Relaxed surfaces of HgAu3 (Pm-3m)

Miller indices refer to the conventional cell with roughly a = 4.2 Å. A slab's termination, or an adsorbate's site, needn't be the most stable one. Unless it was free, the lattice is the bulk crystal's, which may come from another functional.

A (111) slab (18 Au and 6 Hg atoms), relaxed in r2SCAN:
24
Lattice="5.9259 0 0 2.963 5.132 0 0 0 26.3163" pbc="T T F"
Hg 5.926 3.421 6.677
Au 1.46 0.843 7.109
Au 4.466 0.843 7.109
Au 2.963 3.446 7.109
Hg 2.963 1.711 9.471
Au 5.926 1.731 9.54
Au 4.462 4.267 9.54
Au 7.39 4.267 9.54
Au 2.963 0.011 11.943
Au 1.491 2.56 11.943
Au 4.435 2.56 11.943
Hg 0 0 11.953
Au 1.491 0.861 14.374
Au 4.435 0.861 14.374
Au 2.963 3.41 14.374
Hg 5.926 3.421 14.363
Hg 2.963 1.711 16.845
Au 5.926 1.69 16.777
Au 4.427 4.287 16.777
Au 7.425 4.287 16.777
Au 4.466 2.578 19.207
Au 7.386 2.578 19.207
Au 5.926 5.107 19.207
Hg 0 0 19.639

A (110) slab (30 Au and 10 Hg atoms), relaxed in r2SCAN:
40
Lattice="5.9259 0 0 0 8.3805 0 0 0 29.0349" pbc="T T F"
Au 1.476 6.285 7.573
Au 4.45 6.285 7.573
Hg 0 0.232 8.04
Hg 0 3.958 8.04
Au 2.963 0.024 8.514
Au 2.963 4.166 8.514
Au 1.467 2.095 9.659
Au 4.459 2.095 9.659
Au 1.443 6.285 10.407
Au 4.483 6.285 10.407
Au 0 0.186 11.375
Au 0 4.004 11.375
Hg 2.963 0.119 11.466
Hg 2.963 4.071 11.466
Au 1.475 2.095 12.976
Au 4.451 2.095 12.976
Au 1.486 6.285 13.164
Au 4.44 6.285 13.164
Hg 0 0 14.517
Au 2.963 0 14.517
Hg 0 4.19 14.517
Au 2.963 4.19 14.517
Au 1.486 2.095 15.87
Au 4.44 2.095 15.87
Au 1.475 6.285 16.059
Au 4.451 6.285 16.059
Hg 2.963 4.31 17.569
Hg 2.963 8.261 17.569
Au 0 4.377 17.66
Au 0 8.194 17.66
Au 1.443 2.095 18.627
Au 4.483 2.095 18.627
Au 1.467 6.285 19.376
Au 4.459 6.285 19.376
Au 2.963 4.215 20.521
Au 2.963 8.356 20.521
Hg 0 4.422 20.995
Hg 0 8.149 20.995
Au 1.476 2.095 21.461
Au 4.45 2.095 21.461

A (211) slab (21 Au and 7 Hg atoms), relaxed in r2SCAN:
28
Lattice="5.9259 0 0 0 7.2578 0 0 0 26.1947" pbc="T T F"
Hg 0.042 3.692 7.539
Hg 1.812 1.033 7.727
Au 4.603 1.257 7.899
Au 3.058 3.496 8.231
Au 1.58 5.701 8.739
Au 4.382 5.879 8.733
Au 0.159 0.417 10.018
Au 4.497 2.616 10.598
Au 1.633 2.675 10.64
Hg 0.06 4.994 11.223
Au 3.048 5.097 11.24
Au 1.628 0.046 12.335
Au 4.505 0.04 12.337
Au 0.096 2.419 13.097
Hg 3.081 2.419 13.097
Au 1.628 4.793 13.859
Au 4.505 4.798 13.858
Au 3.048 6.999 14.955
Hg 0.06 7.102 14.972
Au 1.633 2.163 15.555
Au 4.497 2.222 15.597
Au 0.159 4.422 16.177
Au 4.382 6.217 17.462
Au 1.58 6.395 17.456
Au 3.058 1.343 17.964
Au 4.603 3.581 18.295
Hg 1.812 3.806 18.468
Hg 0.042 1.147 18.656

A (221) slab (24 Au and 8 Hg atoms), relaxed in r2SCAN with the first 12 atoms held:
32
Lattice="5.9259 0 0 2.963 8.8889 0 0 0 24.6957" pbc="T T F"
Au 1.481 4.444 10.602
Au 4.444 4.444 10.602
Au 2.963 1.975 11.3
Hg 5.926 1.975 11.3
Au 4.444 8.395 11.999
Au 7.407 8.395 11.999
Au 2.963 5.926 12.697
Hg 5.926 5.926 12.697
Au 1.481 3.457 13.395
Au 4.444 3.457 13.395
Hg 2.963 0.988 14.094
Au 5.926 0.988 14.094
Hg 5.917 7.752 7.058
Au 2.947 7.715 7.364
Au 4.451 5.363 7.879
Au 7.38 5.358 7.869
Hg 2.95 2.942 8.017
Au 5.915 3.021 8.487
Au 1.49 0.663 8.975
Au 4.41 0.667 8.991
Hg 2.96 6.943 10.009
Au 5.924 7.046 9.961
Au 4.402 7.377 14.653
Au 7.45 7.378 14.654
Au 5.938 5.019 15.625
Au 1.432 2.586 16.111
Au 4.525 2.585 16.115
Au 2.981 0.404 16.965
Hg 2.982 4.707 16.96
Hg 5.941 0.435 17.42
Au 4.524 6.946 17.356
Au 7.361 6.942 17.359
